Relaxed structures from a DFT study of As on Si's site next to Mg on Si's site in SiO2 (P3221)

They can include metastable forms, forms that only their symmetry keeps from distorting, and reference structures, such as a clean host or a free molecule. Many lattices were held, and may come from another functional. Learned potentials proposed many of the starting structures, and made any amorphous part.

A supercell with the defect (1 As, 1 Mg, 96 O and 46 Si atoms, charge -1), relaxed in r2SCAN:
144
Lattice="-12.2981 4.2602 0 -2.4596 -12.7805 0 7.3788 4.2602 10.8321" pbc="T T T"
Si -13.471 -6.282 0.001
Si -8.551 -6.257 0.014
Si -1.106 -1.957 0.012
Si -11.037 -1.975 0.078
Si -6.044 -2.004 0.056
O -4.598 -10.309 0.622
O -2.129 -6.16 0.552
O -12.013 -6.02 0.643
O -6.998 2.527 0.594
O -11.924 2.607 0.556
O -7.089 -6.014 0.653
O -9.543 -1.764 0.67
O -4.594 -1.74 0.705
O -9.459 1.878 1.146
O -2.165 -11.064 1.166
O -9.55 -6.754 1.185
O -4.623 -6.786 1.15
O -12.015 -2.538 1.223
O -7.07 -2.518 1.199
O -2.109 -2.421 1.193
O -4.589 1.753 1.161
Si -10.982 1.938 1.734
Si -3.63 -10.85 1.808
Si -1.229 -6.661 1.834
Si -11.021 -6.532 1.81
Si -6.066 -6.513 1.804
Si -8.535 -2.257 1.822
Si -6.052 2.008 1.796
Si -3.557 -2.226 1.868
O -11.486 0.528 2.162
O -1.756 -8.164 2.253
O -11.55 -7.909 2.442
O -4.077 -3.644 2.438
O -1.711 0.544 2.423
O -6.607 0.637 2.442
O -6.6 -7.887 2.46
O -9.056 -3.641 2.481
O 1.361 -1.205 2.941
O -3.606 -9.787 3.025
O -10.94 -5.413 2.983
O -5.97 -5.385 2.957
O -8.455 -1.151 2.995
O -3.579 -1.119 3.049
O -5.998 3.128 2.966
O -1.363 -5.758 3.101
Si -2.621 -8.61 3.542
Mg -0.413 -4.2 3.504
Si -7.555 -8.487 3.617
Si -10.004 -4.272 3.614
Si -4.993 -4.271 3.605
Si -7.524 0.007 3.618
Si -10.038 4.208 3.582
Si -2.643 0.053 3.661
O -3.541 -7.455 4.201
O -8.505 -7.322 4.216
O -11.018 -3.115 4.2
O -1.424 -2.819 4.226
O 1.327 1.092 4.243
O -3.598 1.269 4.167
O -5.919 -3.121 4.264
O -8.455 1.134 4.285
O -1.66 -9.17 4.727
O -4.087 -4.93 4.764
O -9.106 -4.846 4.827
O -6.583 -0.626 4.772
O -9.069 3.643 4.753
O -4.197 3.717 4.832
O 0.784 -4.702 5.006
O -1.764 -0.358 4.953
Si -3.565 -6.331 5.359
Si -8.549 -6.248 5.426
As 1.291 -6.185 5.422
Si -6.003 -1.989 5.407
Si -1.234 -1.845 5.426
Si 1.275 2.222 5.395
Si -8.56 2.273 5.424
Si -3.65 2.307 5.407
O -9.393 -1.864 5.957
O 0.285 -1.679 6.021
O 2.74 2.453 6.043
O -2.113 -6.14 6.052
O -7.08 -6.033 6.05
O -4.564 -1.68 6.054
O -7.105 2.529 6.076
O -2.201 2.535 6.08
O -4.6 -6.807 6.523
O -6.986 -2.536 6.586
O 2.731 -2.472 6.589
O -4.648 1.757 6.558
O 0.265 1.765 6.573
O -7.085 6.012 6.585
O 0.381 -6.89 6.691
O -2.094 -2.299 6.751
Si -6.042 -6.541 7.194
Si -8.448 -2.339 7.216
Si 1.249 -2.216 7.188
Si -6.094 2.015 7.227
Si -1.193 2.001 7.226
Si 3.744 1.979 7.216
Si -1.146 -6.573 7.255
Si -3.602 -2.17 7.263
O -9.041 -3.696 7.833
O -4.144 -3.584 7.819
O -1.617 -7.958 7.914
O 0.747 -3.602 7.858
O -6.623 0.628 7.863
O -1.732 0.639 7.896
O 3.236 0.6 7.87
O -4.127 4.883 7.876
O -5.945 -5.403 8.338
O 3.832 -5.445 8.335
O -1.07 -5.411 8.366
O 1.329 -1.12 8.385
O -6.008 3.136 8.384
O -1.084 3.115 8.399
O 3.807 3.116 8.366
O -3.657 -1.087 8.467
Si 2.297 -8.533 9.013
Si -5.038 -4.242 8.991
Si -0.158 -4.246 9.023
Si -7.558 -0.023 9.009
Si 2.303 -0.017 9.04
Si -5.071 4.275 9.048
Si -2.663 0.032 9.072
Si -0.142 4.238 9.063
O 1.372 -7.361 9.626
O 3.748 -3.182 9.635
O -6.005 -3.14 9.666
O -1.108 -3.136 9.701
O 1.413 1.147 9.714
O -3.572 1.178 9.726
O -6.006 5.428 9.681
O -1.048 5.429 9.653
O -4.038 -4.83 10.113
O 0.793 -4.877 10.174
O -6.632 -0.658 10.165
O 3.25 -0.665 10.174
O -1.701 -0.618 10.204
O -4.148 3.648 10.205
O 0.773 3.628 10.247
O 5.687 3.661 10.181
Si 1.317 -6.262 10.816
Si 3.767 -2.058 10.807
Si -1.098 6.574 10.803
